Relaxed surfaces of Zn2SnSiP4 (I-4)

Miller indices refer to the conventional cell with roughly a = 5.5 Å, c = 11.0 Å. A slab's termination, or an adsorbate's site, needn't be the most stable one. Unless it was free, the lattice is the bulk crystal's, which may come from another functional.

A (110) slab (12 P, 3 Si, 3 Sn and 6 Zn atoms), relaxed in r2SCAN with the first 8 atoms held:
24
Lattice="6.7002 0 0 -2.1657 6.3405 0 0 0 24.1922" pbc="T T F"
P 4.635 3.984 11.038
Zn 0 0 11.115
Sn 2.267 3.17 11.115
P 2.262 0.666 11.192
P 5.474 0.782 12.972
Si 3.35 0 13.064
Zn -1.083 3.17 13.064
P 1.131 4.078 13.155
P 2.514 0.722 6.882
P 4.642 3.783 7.225
Zn 2.505 2.884 7.633
Sn -1.781 6.233 7.602
Zn 3.277 0.019 9.083
Si 5.607 3.17 9.145
P 1.034 3.96 9.069
P 5.508 0.903 9.234
P 2.356 0.84 14.903
Sn -2.154 6.321 15.037
Zn 2.178 3.193 15.128
P 4.481 3.817 15.098
Si -0.72 2.996 16.51
Zn 1.451 6.098 16.551
P 5.671 0.88 17.145
P 1.128 3.863 17.202

A (100) slab (16 P, 4 Si, 4 Sn and 8 Zn atoms), relaxed in r2SCAN:
32
Lattice="5.512 0 0 0 10.8998 0 0 0 25.542" pbc="T T F"
P 0.86 10.302 7.205
P 4.972 1.155 7.327
Sn 2.853 0.201 8.613
Si 0.36 2.758 8.833
Zn 2.086 4.566 8.918
Zn 0.34 8.711 8.869
P 1.49 6.835 9.831
P 4.148 3.872 9.855
P 4.043 9.441 10.117
P 1.431 1.435 10.275
Sn 5.438 5.448 11.333
Si 2.702 8.106 11.33
Zn 0.019 10.834 11.379
Zn 2.881 2.724 11.538
P 3.929 6.853 12.728
P 1.386 9.423 12.659
P 4.339 1.403 12.814
P 1.37 3.974 12.883
Zn 5.387 8.174 14.004
Si 0.054 2.656 14.212
Zn 2.737 5.384 14.163
Sn 2.83 10.898 14.209
P 1.325 6.885 15.267
P 4.225 3.991 15.425
P 1.266 1.385 15.711
P 4.12 9.322 15.687
Zn 0.67 10.016 16.624
Zn 2.416 3.261 16.673
Si 2.396 8.208 16.709
Sn 5.415 5.651 16.929
P 3.296 6.605 18.215
P 1.896 4.853 18.337

A (121) slab (20 P, 5 Si, 5 Sn and 10 Zn atoms), relaxed in r2SCAN with the first 15 atoms held:
40
Lattice="6.7002 0 0 0.1015 10.2784 0 0 0 26.0814" pbc="T T F"
P 2.272 8.177 10.928
Si 3.35 2.217 11.348
P 1.227 1.528 11.728
Sn 2.267 5.889 11.949
P 6.599 5.165 12.329
Zn 1.184 9.562 12.55
P 5.671 8.687 12.81
Zn 6.7 2.956 13.151
P 4.438 2.31 13.332
Si 5.617 6.628 13.752
P 3.494 5.939 14.133
Sn 4.433 0.022 14.353
P 2.166 9.577 14.733
Zn 3.35 3.695 14.954
P 1.137 2.82 15.214
Sn 4.758 6.51 7.051
P 2.205 6.683 7.428
P 1.04 10.01 7.813
P 6.53 3.758 8.299
Zn 2.957 0.319 8.513
Zn 1.876 4.698 8.612
Si 1.194 8 8.916
P 5.749 7.372 9.261
Sn 0.102 1.581 9.409
P 4.49 0.744 10.08
Zn 5.694 5.091 10.074
P 3.424 4.263 10.379
Zn 4.546 8.715 10.719
Zn 2.346 7.394 15.65
P 6.754 6.731 15.754
Si 1.086 0.84 16.247
P 5.724 10.24 16.636
Sn 0.136 4.439 16.745
Zn 5.186 7.891 17.031
P 4.549 3.608 17.067
Zn 4.094 1.413 17.585
Si 3.175 5.021 17.945
P 3.163 7.183 17.973
P 1.916 1.457 18.352
P 1.532 3.681 18.758

A (102) slab (24 P, 6 Si, 6 Sn and 12 Zn atoms), relaxed in r2SCAN with the first 16 atoms held:
48
Lattice="5.512 0 0 0 15.5027 0 0 0 24.1875" pbc="T T F"
P 1.368 5.747 11.015
P 1.497 1.921 11.22
Zn 0 3.788 11.163
Zn 0 7.664 11.163
P 1.259 9.658 11.234
Si 0 11.539 11.163
P 1.388 13.329 11.183
Sn 0 15.415 11.163
P 4.124 11.539 12.953
Si 2.756 1.828 13.101
P 4.144 3.618 13.121
Sn 2.756 5.704 13.101
Zn 2.756 9.579 13.101
Zn 2.756 13.455 13.101
P 4.253 7.712 13.158
P 4.015 15.449 13.172
P 1.463 9.668 6.955
P 1.433 1.675 7.106
P 1.479 13.636 7.107
P 1.675 5.808 7.24
Sn 0.329 3.794 7.742
Zn 0.36 7.767 7.685
Zn 0.413 11.61 7.651
Si 0.385 15.339 7.764
Sn 2.677 9.641 9.109
P 4.105 15.445 9.076
Zn 2.74 1.861 9.172
Si 2.756 5.785 9.214
P 4.123 7.562 9.237
Zn 2.736 13.468 9.18
P 3.965 3.856 9.329
P 4.24 11.636 9.283
P 1.356 1.865 14.891
P 1.389 9.376 15.044
Zn 0.007 15.426 15.042
P 1.256 5.736 15.145
Si 5.461 7.609 15.123
Sn -0.001 11.432 15.065
P 1.416 13.523 15.066
Zn 5.423 3.783 15.154
Si 3.104 13.422 16.449
Sn 3.163 1.854 16.615
Zn 3.15 5.721 16.582
Zn 3.114 9.459 16.571
P 4.414 7.624 17.055
P 4.057 11.579 17.135
P 4.253 15.158 17.146
P 4.338 3.821 17.316

A (101) slab (24 P, 6 Si, 6 Sn and 12 Zn atoms), relaxed in r2SCAN with the first 20 atoms held:
48
Lattice="5.512 0 0 0 12.2142 0 0 0 29.0364" pbc="T T F"
Zn 0 6.051 12.059
Zn 2.756 12.159 12.059
P 1.497 4.299 12.706
P 4.253 10.406 12.706
Sn 0 2.376 13.288
Sn 2.756 8.483 13.288
P 1.388 0.404 13.969
P 4.144 6.511 13.969
Si 2.756 4.808 14.518
Si 0 10.915 14.518
P 4.015 3.046 15.183
P 1.259 9.153 15.183
Zn 2.756 1.132 15.748
Zn 0 7.239 15.748
P 1.368 5.375 16.216
P 4.124 11.482 16.216
Zn 0 3.564 16.978
Zn 2.756 9.671 16.978
P 1.497 1.811 17.624
P 4.253 7.918 17.624
P 4.553 0.598 7.661
Sn 5.097 5.031 7.947
Zn 2.875 2.033 8.066
P 0.727 7.523 8.103
Sn 2.948 10.775 8.072
P 4.455 8.643 9.05
P 1.185 3.086 9.099
Si 0.075 1.154 9.595
Si 2.634 7.295 9.653
P 3.922 5.509 10.208
P 1.436 11.615 10.152
Zn 2.744 3.6 10.825
Zn 0.066 9.828 10.833
P 4.147 1.719 11.29
P 1.345 7.921 11.373
Sn 2.738 6.036 18.247
Sn 0.013 12.087 18.189
P 4.157 4.035 18.899
P 1.329 10.094 18.904
Si 2.704 2.364 19.471
Si 5.447 8.357 19.501
P 3.904 0.494 20.084
P 1.376 6.774 20.229
Zn 0.383 4.657 20.364
Zn 3.077 10.476 20.362
Zn 0.065 1.626 21.076
P 4.129 8.684 21.248
P 1.747 3.02 21.388

A (211) slab (20 P, 5 Si, 5 Sn and 10 Zn atoms), relaxed in r2SCAN with the first 14 atoms held:
40
Lattice="6.7002 0 0 -0.1015 10.2784 0 0 0 25.9377" pbc="T T F"
Zn 0 0 10.984
P 0.939 5.848 11.373
Si 5.516 6.606 11.585
P 0.101 2.151 11.949
Sn 4.433 2.933 12.186
P 5.462 8.734 12.358
Zn 3.249 9.539 12.787
P 4.428 5.28 13.064
Zn 2.166 5.867 13.388
P 3.206 1.436 13.777
Si 1.083 2.195 13.989
P 2.267 8.018 14.353
Sn 6.599 8.8 14.59
P 1.029 4.323 14.763
P 2.091 0.04 7.298
P 1.312 8.182 7.433
Sn 0.154 1.551 7.896
P 0.192 3.944 8.016
Zn 5.899 8.12 8.426
Zn 4.813 4.216 8.91
P 5.215 10.26 8.977
Si 3.201 0.652 9.256
P 4.562 6.514 9.509
Sn 2.153 7.418 9.732
P 3.223 2.846 9.893
Zn 1.006 3.685 10.335
P 2.14 9.666 10.796
Zn 5.512 5.127 15.17
P 6.649 0.874 15.421
Zn 4.339 1.269 15.908
P 5.261 7.336 16.123
Si 3.137 8.171 16.458
P 4.535 3.493 16.684
Sn 2.277 4.5 17.038
Zn 1.432 0.941 17.249
P 3.321 10.11 17.5
Zn -0.026 6.6 17.778
P 2.255 6.801 18.021
Si 6.061 4.248 18.086
P 1.011 2.901 18.544

A (114) slab (20 P, 5 Si, 5 Sn and 10 Zn atoms), relaxed in r2SCAN with the first 12 atoms held:
40
Lattice="7.7951 0 0 3.8975 9.5113 0 0 0 25.4463" pbc="T T F"
P 3.975 0.768 11.48
P 7.718 0.619 11.585
Zn 3.898 3.123 11.607
Sn 7.795 3.123 11.607
Si 5.846 6.281 12.723
Zn 9.744 6.281 12.723
P 2.04 3.892 12.841
P 5.755 4.018 12.753
P 3.975 7.085 13.714
P 7.718 6.936 13.818
Zn 3.898 9.44 13.84
Sn 7.795 9.44 13.84
Zn 7.832 0.488 8.148
P 2.232 0.824 8.169
P 5.626 0.481 8.306
Zn 5.76 2.741 8.757
Si 2.023 2.861 8.784
Sn 3.941 6.589 8.867
P 7.862 3.947 9.167
P 3.831 3.979 9.32
Zn 7.895 6.224 9.857
P 9.84 7.181 10.532
Zn 5.889 9.417 10.513
Si 9.721 9.434 10.464
P 5.867 7.034 10.574
Si 1.888 3.107 14.913
P 1.856 0.836 14.989
P 5.93 0.795 15.039
Zn 5.852 3.153 15.028
P 7.89 3.96 15.965
P 3.728 3.753 16.13
Zn 7.767 6.432 16.136
Sn 4.017 6.36 16.19
Zn 5.526 9.146 17.032
Si 10.183 9.276 16.955
P 9.691 7.208 17.328
P 5.992 6.963 17.553
Sn 8.74 2.621 17.904
P 3.402 2.777 18.044
P 7.648 0.455 18.536

A (101) slab (24 P, 6 Si, 6 Sn and 12 Zn atoms), relaxed in r2SCAN with the first 22 atoms held:
48
Lattice="6.7002 0 0 -2.1657 10.0482 0 0 0 29.5043" pbc="T T F"
P 1.227 4.113 11.493
P 3.494 9.137 11.493
Zn 4.433 1.023 12.059
Zn 0 6.047 12.059
P 2.171 0.543 12.527
P 4.438 5.567 12.527
Zn 1.083 2.535 13.288
Zn 3.35 7.559 13.288
P 5.57 1.891 13.935
P 1.137 6.915 13.935
Sn 4.433 4.047 14.518
Sn 0 9.071 14.518
P 2.065 3.593 15.199
P 4.332 8.617 15.199
Si 5.516 0.534 15.748
Si 1.083 5.559 15.748
P 3.392 0.112 16.412
P -1.041 5.136 16.412
Zn 2.166 2.046 16.978
Zn 4.433 7.07 16.978
P -0.097 1.566 17.445
P 2.171 6.59 17.445
P 2.094 9.448 7.41
Zn 6.268 0.148 7.877
Zn 3.501 1.169 8.754
P 3.252 5.69 8.882
P 1.161 1.107 9.096
Zn -1.221 6.152 9.085
Sn -0.002 3.504 9.365
Sn 2.374 8.014 9.488
P 4.449 2.632 10.306
P -0.02 7.694 10.286
Si 3.313 4.528 10.833
Si -1.115 9.636 10.837
Zn 1.089 8.544 18.125
Zn 5.582 3.651 18.36
P -1.101 7.932 18.718
P 3.246 2.939 18.961
Sn 0.013 0.003 19.356
Sn 2.029 5.139 19.591
P 2.221 9.574 20.023
Si 2.994 1.16 20.232
P -0.302 4.694 20.394
Si -1.272 6.762 20.613
P 1.338 0.343 21.534
P 3.394 6.156 21.458
Zn 1.834 7.851 21.527
P -0.363 8.267 22.163
